Relaxed structures from a DFT study of Cu on Rh's site at the 1/2⟨110⟩ edge dislocation in Rh (Fm-3m)

They can include metastable forms and reference structures, such as a clean host or a free molecule. Learned potentials proposed many of the starting structures, and made any amorphous part.

The defect in the dipole's cell (CuRh743), relaxed in PBEsol with the first 504 atoms held:
744
Lattice="41.6992 0 0 0.0692 26.1953 2.3156 0 0 9.2623" pbc="T T T"
Rh 36.153 1.019 0.745
Rh 14 1.176 0.719
Rh 38.925 1.153 0.724
Rh 0.006 1.285 0.7
Rh 11.214 1.309 0.691
Rh 2.791 1.379 0.671
Rh 5.601 1.407 0.656
Rh 8.422 1.389 0.664
Rh 22.491 7.32 0.716
Rh 25.157 7.276 0.715
Rh 27.825 7.275 0.715
Rh 30.493 7.317 0.715
Rh 19.832 7.403 0.717
Rh 33.156 7.396 0.716
Rh 17.188 7.516 0.725
Rh 35.806 7.503 0.72
Rh 38.43 7.634 0.739
Rh 27.861 0.737 0.801
Rh 30.628 0.792 0.788
Rh 33.389 0.894 0.767
Rh 14.578 7.658 0.751
Rh 12.017 7.824 0.811
Rh 41.007 7.792 0.788
Rh 1.848 7.905 0.868
Rh 4.384 7.889 0.949
Rh 9.481 7.899 0.9
Rh 6.939 7.875 0.963
Rh 7.033 3.547 1.344
Rh 12.718 3.399 1.441
Rh 1.308 3.503 1.411
Rh 9.903 3.521 1.391
Rh 4.162 3.551 1.354
Rh 23.738 2.932 1.529
Rh 26.478 2.904 1.532
Rh 29.216 2.93 1.529
Rh 20.998 3.008 1.517
Rh 31.953 3.004 1.519
Rh 18.252 3.119 1.499
Rh 34.696 3.109 1.502
Rh 37.447 3.234 1.481
Rh 15.493 3.253 1.474
Rh 40.213 3.371 1.452
Rh 29.138 9.481 1.477
Rh 31.776 9.541 1.483
Rh 34.407 9.638 1.492
Rh 37.022 9.764 1.509
Rh 13.395 9.936 1.548
Rh 39.62 9.91 1.537
Rh 34.248 16.243 1.51
Rh 36.844 16.389 1.54
Rh 0.509 10.043 1.577
Rh 3.093 10.103 1.615
Rh 5.663 10.103 1.632
Rh 8.229 10.099 1.623
Rh 10.809 10.058 1.59
Rh 39.457 16.518 1.558
Rh 0.388 16.619 1.567
Rh 3.026 16.684 1.574
Rh 5.665 16.708 1.577
Rh 8.304 16.691 1.575
Rh 5.607 5.671 1.94
Rh 2.731 5.662 2.002
Rh 8.459 5.662 1.965
Rh 11.401 5.601 2.108
Rh 16.992 5.339 2.244
Rh 35.967 5.327 2.25
Rh 14.24 5.472 2.208
Rh 38.702 5.452 2.223
Rh 41.498 5.583 2.156
Rh 30.432 11.698 2.241
Rh 7.062 25.436 2.25
Rh 22.426 5.138 2.272
Rh 25.132 5.09 2.277
Rh 27.836 5.09 2.277
Rh 30.541 5.136 2.273
Rh 19.714 5.225 2.262
Rh 33.25 5.219 2.264
Rh 33.052 11.78 2.257
Rh 35.662 11.901 2.276
Rh 38.263 12.043 2.299
Rh 12.157 12.201 2.336
Rh 40.862 12.181 2.328
Rh 32.866 18.359 2.256
Rh 35.438 18.519 2.309
Rh 38.056 18.652 2.33
Rh 1.667 18.846 2.336
Rh 40.704 18.763 2.335
Rh 4.334 18.893 2.336
Rh 7.002 18.897 2.336
Rh 9.669 18.858 2.336
Rh 34.92 25 2.33
Rh 37.693 25.135 2.309
Rh 12.598 25.284 2.283
Rh 40.458 25.262 2.287
Rh 1.52 25.368 2.266
Rh 4.286 25.429 2.251
Rh 9.834 25.385 2.261
Rh 1.765 12.274 2.36
Rh 4.365 12.309 2.383
Rh 6.959 12.308 2.386
Rh 9.555 12.281 2.368
Rh 32.139 24.871 2.355
Rh 15.391 1.105 3.046
Rh 37.538 1.086 3.05
Rh 12.607 1.247 3.021
Rh 40.314 1.221 3.028
Rh 1.398 1.339 3
Rh 4.191 1.401 2.976
Rh 7.014 1.404 2.972
Rh 9.82 1.358 2.991
Rh 23.824 7.293 3.031
Rh 26.491 7.27 3.03
Rh 29.16 7.291 3.031
Rh 21.16 7.357 3.032
Rh 31.826 7.352 3.031
Rh 34.484 7.447 3.033
Rh 18.507 7.456 3.035
Rh 15.878 7.583 3.05
Rh 37.122 7.566 3.042
Rh 31.704 13.924 3.019
Rh 34.305 14.039 3.05
Rh 29.246 0.758 3.112
Rh 32.009 0.839 3.093
Rh 34.77 0.955 3.071
Rh 13.291 7.742 3.093
Rh 39.725 7.71 3.074
Rh 0.58 7.864 3.14
Rh 36.904 14.182 3.078
Rh 39.507 14.319 3.099
Rh 0.423 14.427 3.116
Rh 10.9 14.44 3.12
Rh 3.044 14.491 3.131
Rh 5.663 14.512 3.139
Rh 8.281 14.496 3.134
Rh 36.52 20.767 3.131
Rh 39.245 20.887 3.111
Rh 0.26 20.987 3.099
Rh 2.967 21.057 3.092
Rh 5.671 21.086 3.089
Rh 8.376 21.067 3.091
Rh 3.115 7.908 3.229
Rh 10.748 7.88 3.169
Rh 33.753 20.635 3.176
Rh 5.66 7.875 3.282
Rh 8.213 7.888 3.255
Rh 2.727 3.541 3.696
Rh 5.598 3.55 3.658
Rh 8.47 3.543 3.677
Rh 11.318 3.47 3.736
Rh 25.108 2.911 3.847
Rh 27.847 2.91 3.847
Rh 22.369 2.965 3.84
Rh 30.584 2.962 3.841
Rh 19.627 3.06 3.824
Rh 33.324 3.054 3.827
Rh 16.875 3.184 3.803
Rh 36.07 3.17 3.808
Rh 14.108 3.325 3.774
Rh 38.828 3.302 3.783
Rh 41.604 3.441 3.75
Rh 27.818 9.467 3.79
Rh 30.457 9.506 3.795
Rh 33.093 9.586 3.803
Rh 35.717 9.698 3.815
Rh 38.323 9.835 3.837
Rh 14.689 9.859 3.846
Rh 32.954 16.171 3.806
Rh 35.545 16.317 3.842
Rh 1.567 23.199 3.843
Rh 9.782 23.215 3.841
Rh 4.304 23.256 3.836
Rh 7.043 23.263 3.835
Rh 12.102 10.006 3.884
Rh 40.914 9.983 3.872
Rh 1.802 10.084 3.913
Rh 4.38 10.106 3.942
Rh 6.945 10.101 3.946
Rh 9.517 10.087 3.924
Rh 38.149 16.457 3.866
Rh 40.77 16.573 3.879
Rh 1.706 16.656 3.886
Rh 4.346 16.701 3.892
Rh 6.985 16.704 3.892
Rh 9.623 16.667 3.887
Rh 32.239 22.713 3.938
Rh 35.018 22.852 3.903
Rh 37.778 22.985 3.877
Rh 40.526 23.104 3.858
Rh 9.921 5.642 4.338
Rh 4.181 5.672 4.271
Rh 7.027 5.668 4.258
Rh 1.252 5.631 4.398
Rh 15.623 5.404 4.545
Rh 12.839 5.542 4.488
Rh 40.089 5.519 4.515
Rh 23.779 5.109 4.591
Rh 26.484 5.084 4.593
Rh 29.188 5.107 4.591
Rh 21.071 5.178 4.583
Rh 31.895 5.173 4.585
Rh 18.355 5.279 4.57
Rh 34.607 5.27 4.573
Rh 37.33 5.388 4.554
Rh 31.743 11.733 4.564
Rh 34.359 11.836 4.581
Rh 36.964 11.971 4.602
Rh 39.562 12.115 4.629
Rh 34.145 18.441 4.602
Rh 36.742 18.589 4.638
Rh 39.378 18.711 4.65
Rh 36.308 25.068 4.635
Rh 39.076 25.2 4.614
Rh 0.14 25.319 4.592
Rh 11.216 25.34 4.587
Rh 2.901 25.405 4.573
Rh 5.673 25.44 4.565
Rh 8.449 25.417 4.569
Rh 0.464 12.235 4.659
Rh 10.856 12.248 4.668
Rh 3.066 12.298 4.689
Rh 5.662 12.311 4.703
Rh 8.256 12.3 4.695
Rh 0.334 18.808 4.651
Rh 3 18.874 4.652
Rh 5.669 18.9 4.652
Rh 8.336 18.883 4.652
Rh 30.748 24.82 4.686
Rh 33.53 24.933 4.658
Rh 0.006 1.285 5.331
Rh 11.214 1.309 5.322
Rh 2.791 1.379 5.302
Rh 5.601 1.407 5.287
Rh 8.422 1.389 5.295
Rh 22.491 7.32 5.347
Rh 25.157 7.276 5.346
Rh 27.825 7.275 5.346
Rh 30.493 7.317 5.347
Rh 19.832 7.403 5.348
Rh 33.156 7.396 5.347
Rh 27.861 0.737 5.432
Rh 30.628 0.792 5.419
Rh 33.389 0.894 5.398
Rh 36.153 1.019 5.376
Rh 14 1.176 5.35
Rh 38.925 1.153 5.355
Rh 17.188 7.516 5.356
Rh 35.806 7.503 5.351
Rh 38.43 7.634 5.37
Rh 14.578 7.658 5.382
Rh 12.017 7.824 5.443
Rh 41.007 7.792 5.419
Rh 33.005 13.975 5.351
Rh 35.604 14.11 5.38
Rh 38.204 14.253 5.405
Rh 40.813 14.378 5.423
Rh 1.733 14.465 5.44
Rh 9.59 14.474 5.443
Rh 37.885 20.829 5.435
Rh 40.603 20.94 5.42
Rh 1.614 21.026 5.41
Rh 9.729 21.04 5.409
Rh 4.32 21.077 5.406
Rh 7.023 21.083 5.405
Rh 1.848 7.905 5.5
Rh 9.481 7.899 5.531
Rh 4.354 14.506 5.452
Rh 6.972 14.509 5.454
Rh 32.336 20.574 5.542
Rh 35.145 20.702 5.464
Rh 4.384 7.889 5.58
Rh 6.939 7.875 5.594
Rh 1.308 3.503 6.042
Rh 7.033 3.547 5.975
Rh 9.903 3.521 6.022
Rh 4.162 3.551 5.985
Rh 20.998 3.008 6.148
Rh 18.252 3.119 6.13
Rh 34.696 3.109 6.133
Rh 37.447 3.234 6.112
Rh 15.493 3.252 6.105
Rh 12.718 3.399 6.072
Rh 40.213 3.371 6.083
Rh 29.138 9.481 6.108
Rh 31.776 9.541 6.114
Rh 34.407 9.638 6.123
Rh 37.022 9.764 6.14
Rh 34.248 16.243 6.141
Rh 5.673 23.266 6.15
Rh 23.738 2.932 6.16
Rh 26.478 2.904 6.163
Rh 29.216 2.93 6.161
Rh 31.953 3.004 6.15
Rh 13.395 9.936 6.179
Rh 39.62 9.91 6.169
Rh 0.509 10.043 6.208
Rh 3.093 10.103 6.246
Rh 10.809 10.058 6.221
Rh 36.844 16.389 6.171
Rh 39.457 16.518 6.189
Rh 0.388 16.619 6.198
Rh 3.026 16.684 6.205
Rh 5.665 16.708 6.208
Rh 8.304 16.691 6.206
Rh 33.633 22.782 6.235
Rh 36.4 22.92 6.205
Rh 39.153 23.047 6.183
Rh 0.198 23.155 6.166
Rh 2.935 23.233 6.154
Rh 8.413 23.245 6.153
Rh 11.152 23.174 6.163
Rh 5.663 10.103 6.263
Rh 8.229 10.099 6.254
Rh 2.731 5.662 6.633
Rh 5.607 5.671 6.571
Rh 8.459 5.662 6.597
Rh 11.401 5.601 6.739
Rh 14.24 5.472 6.839
Rh 41.498 5.583 6.787
Rh 22.426 5.138 6.903
Rh 25.132 5.09 6.908
Rh 27.836 5.09 6.908
Rh 30.541 5.136 6.904
Rh 19.714 5.225 6.893
Rh 33.25 5.219 6.895
Rh 16.992 5.339 6.875
Rh 35.967 5.327 6.881
Rh 38.702 5.452 6.854
Rh 30.432 11.698 6.872
Rh 33.052 11.78 6.888
Rh 35.662 11.901 6.907
Rh 38.263 12.043 6.93
Rh 32.866 18.359 6.887
Rh 35.438 18.519 6.94
Rh 37.693 25.135 6.94
Rh 12.598 25.284 6.914
Rh 40.458 25.262 6.919
Rh 1.52 25.368 6.897
Rh 4.286 25.429 6.883
Rh 7.062 25.436 6.881
Rh 9.834 25.385 6.892
Rh 12.157 12.201 6.967
Rh 40.862 12.181 6.959
Rh 1.765 12.274 6.991
Rh 4.365 12.309 7.014
Rh 6.959 12.308 7.017
Rh 9.555 12.281 6.999
Rh 38.056 18.652 6.961
Rh 1.667 18.846 6.967
Rh 40.704 18.763 6.967
Rh 4.334 18.893 6.967
Rh 7.002 18.897 6.967
Rh 9.669 18.858 6.967
Rh 32.139 24.871 6.986
Rh 34.92 25 6.961
Rh 1.398 1.339 7.631
Rh 4.191 1.401 7.607
Rh 7.014 1.404 7.603
Rh 9.82 1.358 7.622
Rh 31.704 13.924 7.65
Rh 29.246 0.758 7.742
Rh 32.009 0.839 7.724
Rh 34.77 0.955 7.702
Rh 15.391 1.105 7.677
Rh 37.538 1.086 7.681
Rh 12.607 1.247 7.652
Rh 40.314 1.221 7.659
Rh 23.824 7.293 7.662
Rh 26.491 7.27 7.661
Rh 29.16 7.291 7.662
Rh 21.16 7.357 7.663
Rh 31.826 7.352 7.662
Rh 34.484 7.447 7.663
Rh 18.507 7.456 7.666
Rh 15.878 7.583 7.681
Rh 37.122 7.566 7.673
Rh 13.291 7.742 7.723
Rh 39.725 7.71 7.705
Rh 34.305 14.039 7.682
Rh 36.904 14.182 7.709
Rh 39.507 14.319 7.73
Rh 0.423 14.427 7.747
Rh 39.245 20.887 7.742
Rh 0.26 20.987 7.73
Rh 2.967 21.057 7.723
Rh 5.671 21.086 7.721
Rh 8.376 21.067 7.722
Rh 0.58 7.864 7.771
Rh 10.748 7.88 7.8
Rh 10.9 14.44 7.751
Rh 3.044 14.491 7.762
Rh 5.663 14.512 7.77
Rh 8.281 14.496 7.765
Rh 33.753 20.635 7.808
Rh 36.52 20.767 7.763
Rh 3.115 7.909 7.86
Rh 5.66 7.875 7.913
Rh 8.213 7.888 7.885
Rh 2.727 3.541 8.327
Rh 5.598 3.55 8.288
Rh 8.47 3.543 8.308
Rh 16.874 3.183 8.434
Rh 36.07 3.17 8.439
Rh 14.108 3.325 8.405
Rh 38.828 3.302 8.414
Rh 41.604 3.441 8.381
Rh 11.318 3.469 8.366
Rh 27.818 9.467 8.421
Rh 30.457 9.506 8.426
Rh 33.093 9.586 8.434
Rh 35.717 9.698 8.446
Rh 32.954 16.171 8.437
Rh 25.108 2.911 8.478
Rh 27.847 2.91 8.478
Rh 22.369 2.965 8.471
Rh 30.584 2.962 8.472
Rh 19.627 3.06 8.455
Rh 33.324 3.054 8.457
Rh 38.323 9.835 8.468
Rh 14.689 9.859 8.477
Rh 12.102 10.006 8.515
Rh 40.914 9.983 8.503
Rh 1.802 10.084 8.544
Rh 35.545 16.317 8.473
Rh 38.149 16.457 8.497
Rh 40.77 16.573 8.51
Rh 1.706 16.656 8.517
Rh 4.346 16.701 8.523
Rh 6.985 16.704 8.523
Rh 9.623 16.667 8.518
Rh 35.018 22.852 8.534
Rh 37.778 22.985 8.508
Rh 40.526 23.104 8.489
Rh 1.567 23.199 8.474
Rh 9.782 23.215 8.472
Rh 4.304 23.256 8.467
Rh 7.043 23.263 8.466
Rh 4.38 10.106 8.573
Rh 6.945 10.101 8.577
Rh 9.517 10.087 8.555
Rh 32.239 22.713 8.569
Rh 4.181 5.672 8.902
Rh 7.027 5.668 8.889
Rh 1.251 5.631 9.029
Rh 9.921 5.642 8.969
Rh 12.839 5.542 9.119
Rh 40.089 5.519 9.145
Rh 23.779 5.109 9.221
Rh 26.484 5.084 9.224
Rh 29.188 5.107 9.222
Rh 21.071 5.178 9.214
Rh 31.895 5.173 9.216
Rh 18.355 5.279 9.201
Rh 34.607 5.27 9.204
Rh 15.623 5.404 9.176
Rh 37.33 5.388 9.185
Rh 31.743 11.733 9.195
Rh 34.359 11.836 9.212
Rh 36.964 11.971 9.233
Rh 34.145 18.441 9.233
Rh 39.076 25.2 9.245
Rh 0.14 25.319 9.223
Rh 11.216 25.34 9.218
Rh 2.901 25.405 9.204
Rh 5.673 25.44 9.196
Rh 8.449 25.417 9.2
Rh 39.562 12.115 9.259
Rh 0.464 12.235 9.29
Rh 10.856 12.248 9.299
Rh 3.066 12.298 9.32
Rh 5.662 12.311 9.334
Rh 8.256 12.3 9.326
Rh 36.742 18.589 9.269
Rh 39.378 18.711 9.28
Rh 0.334 18.808 9.282
Rh 3 18.874 9.282
Rh 5.669 18.9 9.283
Rh 8.336 18.883 9.282
Rh 30.748 24.82 9.317
Rh 33.53 24.933 9.288
Rh 36.308 25.068 9.266
Rh 33.005 13.975 9.982
Rh 35.604 14.11 10.011
Rh 38.204 14.253 10.035
Rh 1.614 21.026 10.041
Rh 9.729 21.04 10.04
Rh 4.32 21.078 10.036
Rh 7.023 21.083 10.036
Rh 40.813 14.378 10.054
Rh 1.733 14.465 10.071
Rh 4.354 14.506 10.083
Rh 6.972 14.509 10.085
Rh 9.59 14.474 10.074
Rh 35.145 20.702 10.095
Rh 37.885 20.829 10.066
Rh 40.603 20.94 10.051
Rh 32.336 20.574 10.173
Rh 36.4 22.92 10.836
Rh 39.153 23.047 10.813
Rh 0.198 23.155 10.796
Rh 2.935 23.233 10.785
Rh 8.413 23.245 10.784
Rh 11.152 23.174 10.794
Rh 5.673 23.266 10.781
Rh 33.633 22.782 10.866
Rh 16.781 1.032 0.742
Rh 25.084 0.738 0.801
Rh 22.314 0.794 0.789
Rh 19.55 0.899 0.767
Rh 29.073 16.067 1.43
Rh 21.224 9.547 1.483
Rh 23.86 9.485 1.476
Rh 26.498 9.464 1.473
Rh 18.597 9.648 1.495
Rh 15.987 9.782 1.515
Rh 21.352 16.124 1.462
Rh 31.658 16.117 1.468
Rh 18.776 16.25 1.506
Rh 16.182 16.406 1.54
Rh 13.57 16.536 1.559
Rh 10.941 16.634 1.567
Rh 22.664 18.289 2.127
Rh 25.214 18.305 2.077
Rh 27.781 18.285 2.092
Rh 22.576 11.703 2.238
Rh 25.194 11.666 2.227
Rh 27.811 11.664 2.228
Rh 30.323 18.262 2.169
Rh 19.957 11.785 2.257
Rh 17.35 11.914 2.278
Rh 14.754 12.065 2.305
Rh 20.14 18.342 2.271
Rh 17.593 18.531 2.315
Rh 14.978 18.669 2.333
Rh 12.332 18.78 2.335
Rh 18.156 25.002 2.327
Rh 15.371 25.152 2.306
Rh 23.725 24.787 2.387
Rh 26.543 24.766 2.396
Rh 29.354 24.785 2.383
Rh 20.936 24.872 2.359
Rh 21.311 13.932 3.015
Rh 23.91 13.879 2.985
Rh 26.504 13.863 2.976
Rh 29.101 13.87 2.989
Rh 18.711 14.046 3.05
Rh 26.474 0.731 3.118
Rh 20.934 0.841 3.095
Rh 23.698 0.759 3.112
Rh 18.167 0.964 3.07
Rh 16.116 14.199 3.08
Rh 13.514 14.338 3.102
Rh 16.531 20.782 3.136
Rh 13.801 20.906 3.112
Rh 11.086 21.004 3.098
Rh 19.313 20.638 3.189
Rh 22.211 20.535 3.33
Rh 30.874 20.53 3.302
Rh 25.121 20.509 3.415
Rh 27.959 20.499 3.412
Rh 25.221 16.074 3.73
Rh 27.788 16.067 3.734
Rh 22.541 9.511 3.795
Rh 25.179 9.47 3.789
Rh 19.909 9.593 3.804
Rh 17.289 9.712 3.82
Rh 22.649 16.092 3.756
Rh 30.366 16.08 3.763
Rh 20.065 16.171 3.807
Rh 17.479 16.328 3.843
Rh 14.878 16.474 3.867
Rh 12.257 16.589 3.879
Rh 20.83 22.713 3.945
Rh 18.042 22.86 3.907
Rh 15.277 23.003 3.877
Rh 12.525 23.124 3.856
Rh 23.67 22.631 4
Rh 26.543 22.624 4.024
Rh 29.411 22.626 3.992
Rh 23.951 18.288 4.41
Rh 26.508 18.3 4.386
Rh 29.057 18.265 4.44
Rh 23.885 11.68 4.546
Rh 26.502 11.66 4.542
Rh 29.121 11.676 4.55
Rh 21.42 18.295 4.516
Rh 31.594 18.294 4.531
Rh 21.266 11.745 4.56
Rh 18.652 11.845 4.582
Rh 16.051 11.988 4.607
Rh 13.456 12.138 4.636
Rh 18.884 18.446 4.609
Rh 16.289 18.604 4.642
Rh 13.657 18.729 4.65
Rh 16.759 25.082 4.633
Rh 13.983 25.221 4.61
Rh 11.002 18.823 4.651
Rh 22.328 24.817 4.693
Rh 25.13 24.77 4.709
Rh 27.953 24.768 4.708
Rh 19.542 24.937 4.659
Rh 22.612 13.897 5.315
Rh 25.209 13.868 5.293
Rh 27.801 13.863 5.296
Rh 30.402 13.89 5.318
Rh 25.085 0.739 5.433
Rh 22.315 0.795 5.42
Rh 19.551 0.899 5.398
Rh 16.781 1.033 5.374
Rh 20.009 13.981 5.351
Rh 17.414 14.125 5.38
Rh 14.817 14.273 5.407
Rh 12.208 14.395 5.426
Rh 15.164 20.847 5.438
Rh 12.442 20.959 5.42
Rh 17.911 20.714 5.475
Rh 20.743 20.576 5.562
Rh 23.687 20.511 5.704
Rh 26.535 20.502 5.738
Rh 29.4 20.505 5.692
Rh 26.505 16.072 6.045
Rh 21.224 9.547 6.114
Rh 23.86 9.486 6.107
Rh 26.498 9.465 6.105
Rh 18.596 9.649 6.126
Rh 15.988 9.784 6.147
Rh 21.359 16.123 6.098
Rh 23.94 16.074 6.058
Rh 29.075 16.067 6.061
Rh 31.659 16.116 6.1
Rh 18.777 16.253 6.146
Rh 16.185 16.406 6.175
Rh 13.571 16.536 6.19
Rh 10.942 16.634 6.199
Rh 19.434 22.783 6.241
Rh 16.659 22.934 6.206
Rh 13.899 23.067 6.182
Rh 25.109 22.627 6.336
Rh 27.976 22.62 6.332
Rh 22.245 22.65 6.292
Rh 30.833 22.656 6.278
Rh 25.226 18.301 6.704
Rh 27.785 18.287 6.72
Rh 22.695 18.267 6.757
Rh 30.325 18.263 6.801
Rh 22.575 11.704 6.869
Rh 25.191 11.673 6.86
Rh 27.81 11.665 6.86
Rh 19.959 11.783 6.887
Rh 17.353 11.921 6.911
Rh 14.754 12.065 6.936
Rh 20.18 18.359 6.897
Rh 17.608 18.531 6.942
Rh 15.37 25.153 6.937
Rh 14.982 18.67 6.961
Rh 12.334 18.78 6.967
Rh 23.724 24.787 7.017
Rh 26.542 24.765 7.027
Rh 29.355 24.785 7.014
Rh 20.934 24.872 6.99
Rh 18.15 25.008 6.962
Rh 21.31 13.932 7.648
Rh 23.908 13.882 7.62
Rh 26.503 13.866 7.609
Rh 29.1 13.871 7.62
Rh 26.474 0.731 7.749
Rh 20.933 0.842 7.725
Rh 23.698 0.759 7.744
Rh 18.168 0.962 7.701
Rh 18.711 14.044 7.68
Rh 16.116 14.2 7.711
Rh 13.514 14.339 7.733
Rh 13.802 20.906 7.743
Rh 11.086 21.003 7.729
Rh 19.319 20.632 7.824
Rh 16.534 20.781 7.768
Rh 30.874 20.531 7.934
Rh 22.222 20.521 7.962
Rh 25.108 20.505 8.048
Rh 27.955 20.499 8.044
Rh 22.541 9.511 8.426
Rh 25.179 9.47 8.42
Rh 19.909 9.592 8.435
Rh 17.289 9.712 8.45
Rh 22.639 16.1 8.388
Rh 25.215 16.084 8.363
Rh 27.786 16.068 8.365
Rh 30.364 16.082 8.395
Rh 20.069 16.162 8.438
Rh 17.486 16.334 8.474
Rh 14.88 16.474 8.498
Rh 12.259 16.59 8.511
Rh 18.047 22.858 8.538
Rh 15.279 23.002 8.508
Rh 12.525 23.124 8.487
Rh 23.673 22.634 8.634
Rh 29.41 22.625 8.623
Rh 20.837 22.704 8.576
Rh 26.539 22.623 8.656
Rh 23.92 18.3 9.049
Rh 26.492 18.301 9.02
Cu 21.423 18.306 9.146
Rh 29.047 18.266 9.07
Rh 21.266 11.742 9.194
Rh 23.884 11.68 9.178
Rh 26.502 11.661 9.173
Rh 29.121 11.676 9.18
Rh 18.652 11.844 9.214
Rh 16.05 11.987 9.238
Rh 31.592 18.295 9.162
Rh 18.917 18.445 9.24
Rh 13.984 25.221 9.241
Rh 13.456 12.138 9.267
Rh 16.307 18.605 9.271
Rh 13.669 18.728 9.281
Rh 11.004 18.824 9.282
Rh 22.327 24.821 9.32
Rh 25.13 24.771 9.341
Rh 27.953 24.768 9.338
Rh 19.544 24.936 9.29
Rh 16.759 25.081 9.265
Rh 22.609 13.899 9.946
Rh 25.206 13.87 9.925
Rh 27.8 13.864 9.927
Rh 30.401 13.891 9.949
Rh 20.01 13.981 9.98
Rh 17.414 14.123 10.011
Rh 14.817 14.272 10.038
Rh 12.208 14.395 10.058
Rh 17.92 20.709 10.104
Rh 15.167 20.846 10.069
Rh 12.443 20.957 10.05
Rh 20.736 20.555 10.188
Rh 23.68 20.514 10.34
Rh 29.399 20.505 10.322
Rh 26.536 20.502 10.369
Rh 23.927 16.086 10.683
Rh 26.499 16.075 10.676
Rh 16.659 22.932 10.837
Rh 13.9 23.066 10.813
Rh 22.242 22.656 10.916
Rh 30.833 22.656 10.909
Rh 19.444 22.776 10.87
Rh 25.109 22.626 10.968
Rh 27.976 22.621 10.962
